Relaxed structures: Fm-3m Li2S(110) on Pm-3m BaSnO3(110)

1 cell of Li2S(110) on 1 of BaSnO3(110), with [1-10] along [001]; the film is strained by +3.0% and +3.0% in the plane and −1.1% along its normal. The learned potential PET-MAD placed the film on the substrate, for up to three pairs of terminations. DFT then relaxed up to 6 Å on each side of the interface, with the rest of the substrate held and the rest of the film rigid, and the same atoms of each slab alone.

The interface (7 Ba, 18 Li, 21 O, 9 S and 7 Sn atoms), relaxed in r2SCAN+rVV10:
62
Lattice="4.1233 0 0 0 5.8312 0 0 0 50.4" pbc="T T F"
O 2.063 4.471 6.547
Ba 0.001 5.684 7.555
O 0.001 2.621 7.699
Sn 2.063 2.974 7.796
O 2.062 1.304 8.995
O 2.058 4.23 9.367
O 4.123 0.017 10.626
Sn 2.061 5.826 10.63
Ba 4.121 2.889 10.677
O 2.062 1.458 12.099
O 2.062 4.373 12.099
Ba 0 0 13.557
O 0 2.916 13.557
Sn 2.062 2.916 13.557
O 2.062 1.458 15.015
O 2.062 4.373 15.015
O 0 0 16.473
Sn 2.062 0 16.473
Ba 0 2.916 16.473
O 2.062 1.458 17.93
O 2.062 4.373 17.93
Ba 0 0 19.388
O 0 2.916 19.388
Sn 2.062 2.916 19.388
O 2.062 1.458 20.846
O 2.062 4.373 20.846
O 0.001 0.019 22.284
Ba 0 2.902 22.265
Sn 2.062 5.824 22.307
O 2.062 4.296 23.651
O 2.064 1.271 23.951
O 0.002 2.797 24.987
Sn 2.062 2.926 25.131
Ba 0.005 5.666 25.308
O 2.073 4.198 26.623
S 0.042 1.21 28.072
Li 2.102 2.825 28.083
Li 2.088 5.487 28.092
Li 0.042 2.656 30.08
S 2.103 4.121 30.122
Li 0.039 5.572 30.08
S 0.041 1.198 32.078
Li 2.103 2.642 32.081
Li 2.103 5.584 32.083
Li 0.042 2.658 34.065
S 2.103 4.112 34.065
Li 0.041 5.565 34.065
S 0.041 1.196 36.044
Li 2.102 2.65 36.043
Li 2.104 5.574 36.044
Li 0.042 2.658 38.022
S 2.103 4.112 38.022
Li 0.041 5.565 38.022
S 0.043 1.196 39.97
Li 2.104 2.642 39.991
Li 2.104 5.583 39.992
Li 0.043 2.649 41.954
S 2.105 4.112 42.007
Li 0.04 5.575 41.955
Li 2.105 2.474 43.822
Li 2.106 5.749 43.825
S 0.046 1.196 43.888

The strained slab of Fm-3m Li2S(110) alone (18 Li and 9 S atoms), relaxed in r2SCAN+rVV10:
27
Lattice="4.1233 0 0 0 5.8312 0 0 0 28.8" pbc="T T F"
S 0.048 1.171 6.556
Li 2.106 2.452 6.62
Li 2.108 5.722 6.62
S 2.106 4.086 8.435
Li 0.046 2.622 8.487
Li 0.043 5.549 8.487
Li 2.106 5.552 10.449
S 0.044 1.169 10.473
Li 2.103 2.614 10.454
Li 0.043 2.63 12.421
S 2.104 4.083 12.421
Li 0.042 5.537 12.42
S 0.043 1.168 14.399
Li 2.104 2.621 14.399
Li 2.105 5.545 14.399
Li 0.043 2.63 16.378
S 2.104 4.083 16.378
Li 0.042 5.537 16.378
S 0.044 1.168 18.326
Li 2.106 2.613 18.346
Li 2.105 5.554 18.348
Li 0.045 2.62 20.31
Li 0.041 5.547 20.311
S 2.106 4.084 20.363
S 0.047 1.168 22.244
Li 2.106 2.446 22.178
Li 2.107 5.721 22.18
